Relaxed crystal structures

Li6HfTi2N6 (P-3), relaxed in r2SCAN:
{"group": "P-3", "cell": {"a": 5.458, "c": 5.387}, "sites": [["Li", "6g", 0.0288, 0.3518, 0.3762], ["Hf", "1a", 0, 0, 0], ["Ti", "2d", "1/3", "2/3", 0.9555], ["N", "6g", 0.0161, 0.3463, 0.7807]]}

Li4HfTiN4 (P2/m), relaxed in r2SCAN:
{"group": "P2/m", "cell": {"a": 5.473, "b": 3.159, "c": 5.397, "beta": 89.9}, "sites": [["Hf", "1a", 0, 0, 0], ["Ti", "1e", 0.5, 0.5, 0], ["N", "2m", 0.34, 0, 0.2141], ["N", "2n", 0.8254, 0.5, 0.2205], ["Li", "2m", 0.3401, 0, 0.6278], ["Li", "2n", 0.8254, 0.5, 0.6181]]}

Li4ScTaN4 (P2/m), relaxed in r2SCAN:
{"group": "P2/m", "cell": {"a": 5.521, "b": 3.179, "c": 5.384, "beta": 90.31}, "sites": [["Ta", "1a", 0, 0, 0], ["Sc", "1e", 0.5, 0.5, 0], ["N", "2m", 0.3178, 0, 0.2212], ["N", "2n", 0.8453, 0.5, 0.2165], ["Li", "2m", 0.3358, 0, 0.6224], ["Li", "2n", 0.8333, 0.5, 0.6209]]}

LiBeScN2 (P3m1), relaxed in r2SCAN:
{"group": "P3m1", "cell": {"a": 3.15, "c": 5.086}, "sites": [["Sc", "1a", 0, 0, 0], ["N", "1b", "1/3", "2/3", 0.2467], ["N", "1c", "2/3", "1/3", 0.731], ["Be", "1b", "1/3", "2/3", 0.5943], ["Li", "1c", "2/3", "1/3", 0.3609]]}

LiSnN (P63mc), relaxed in r2SCAN:
{"group": "P6_3mc", "cell": {"a": 3.235, "c": 10.295}, "sites": [["Li", "2a", 0, 0, 0], ["N", "2b", "1/3", "2/3", 0.1104], ["Sn", "2b", "1/3", "2/3", 0.7234]]}

Li2HfN2 (P-3m1), relaxed in PBEsol:
{"group": "P-3m1", "cell": {"a": 3.228, "c": 5.419}, "sites": [["Li", "2d", "1/3", "2/3", 0.618], ["Hf", "1a", 0, 0, 0], ["N", "2d", "1/3", "2/3", 0.2214]]}
